Relaxed structures: MgPSe3 on MgAl2S4

In the stack, the two sheets are strained by up to about 3% to share a cell.

The stack (Al26Mg21P8S52Se24), relaxed in r2SCAN+rVV10:
131
Lattice="13.0227 0 0 -6.5113 11.278 0 0 0 29.9946" pbc="T T F"
S 0.001 0 6.966
S 9.518 0.868 6.967
S 6.011 1.735 6.963
S 2.505 2.602 6.967
S -1.001 3.469 6.967
S 8.515 4.337 6.963
S 5.009 5.205 6.963
S 1.504 6.073 6.964
S -2.003 6.94 6.964
S 7.513 7.808 6.967
S 4.008 8.676 6.967
S 0.501 9.543 6.964
S -3.006 10.41 6.967
Al 7.512 0.291 7.948
Al 3.008 4.627 7.949
Al 9.015 6.36 7.949
Al 4.008 1.157 7.95
Al 0.501 2.024 7.955
Al 10.017 2.892 7.952
Al 6.512 3.759 7.95
Al -0.501 5.494 7.951
Al 5.51 7.229 7.951
Al 2.004 8.097 7.951
Al -1.502 8.964 7.951
Al -5.009 9.833 7.954
Al 4.509 10.7 7.954
S 7.514 0.289 10.096
S 4.007 1.155 10.099
S 0.506 2.021 10.104
S 10.022 2.892 10.1
S 6.511 3.76 10.098
S 3.005 4.626 10.097
S -0.494 5.489 10.1
S 9.016 6.363 10.097
S 5.508 7.231 10.1
S 2.006 8.106 10.1
S -1.51 8.962 10.1
S -5.013 9.829 10.103
S 4.508 10.705 10.103
Mg 9.511 0.872 11.503
Mg 6.011 1.729 11.495
Mg 2.513 2.605 11.502
Mg -0.993 3.468 11.512
Mg 8.52 4.341 11.495
Mg 5.003 5.208 11.496
Mg 1.512 6.084 11.495
Mg -1.998 6.928 11.496
Mg 7.511 7.801 11.504
Mg 4.012 8.685 11.504
Mg 0.489 9.548 11.496
Mg -3.013 10.412 11.503
Mg -6.511 11.276 11.518
S 2.003 0.58 12.896
S 11.52 1.445 12.895
S 8.013 2.318 12.884
S 4.512 3.181 12.888
S 1.007 4.054 12.896
S -2.503 4.912 12.892
S 7.008 5.781 12.888
S 3.509 6.658 12.893
S 0.001 7.519 12.893
S -3.503 8.382 12.894
S 6.014 9.253 12.898
S 2.501 10.121 12.893
S -1.007 10.988 12.89
Al 2.005 0.575 15.044
Al 11.525 1.449 15.042
Al 8.015 2.315 15.03
Al 4.506 3.178 15.034
Al 1.003 4.049 15.043
Al -2.503 4.923 15.039
Al 7.007 5.786 15.034
Al 3.501 6.651 15.04
Al 0.002 7.518 15.041
Al -3.507 8.384 15.041
Al 6.011 9.255 15.046
Al 2.508 10.122 15.04
Al -0.998 10.981 15.036
S 0.002 0.002 16.032
S 9.519 0.876 16.013
S 6.013 1.729 16.003
S 2.506 2.598 16.023
S -1.003 3.478 16.024
S 8.51 4.342 16.006
S 5.003 5.202 16.015
S 1.501 6.071 16.033
S -2.004 6.944 16.03
S 7.509 7.805 16.027
S 4.007 8.675 16.027
S 0.511 9.543 16.026
S -2.999 10.405 16.024
Se 2.518 0.143 19.58
Se 9.03 0.129 19.585
Se -0.764 2.095 19.58
Se 5.737 2.112 19.595
Se 2.428 3.915 19.58
Se 8.946 3.897 19.599
Se -0.734 5.772 19.564
Se 5.794 5.783 19.587
Se -4.023 7.746 19.574
Se 2.484 7.74 19.569
Se -0.834 9.55 19.567
Se 5.683 9.545 19.573
P 0.306 3.928 20.166
P 6.823 3.931 20.18
P -2.95 9.571 20.167
P 3.562 9.562 20.168
Mg 0.315 0.165 21.259
Mg 6.826 0.163 21.259
Mg 3.559 2.055 21.306
Mg 10.073 2.05 21.309
Mg -2.941 5.804 21.258
Mg 3.569 5.804 21.258
Mg 0.304 7.694 21.299
Mg 6.817 7.693 21.305
P 0.308 3.929 22.379
P 6.821 3.931 22.388
P -2.949 9.569 22.379
P 3.564 9.565 22.38
Se 4.642 0.112 22.975
Se 11.153 0.111 22.974
Se 1.349 2.085 22.977
Se 7.859 2.083 22.98
Se -1.809 3.951 22.977
Se 4.701 3.953 22.979
Se 1.385 5.753 22.974
Se 7.9 5.754 22.98
Se -1.906 7.724 22.973
Se 4.605 7.721 22.977
Se -5.066 9.589 22.977
Se 1.447 9.587 22.976
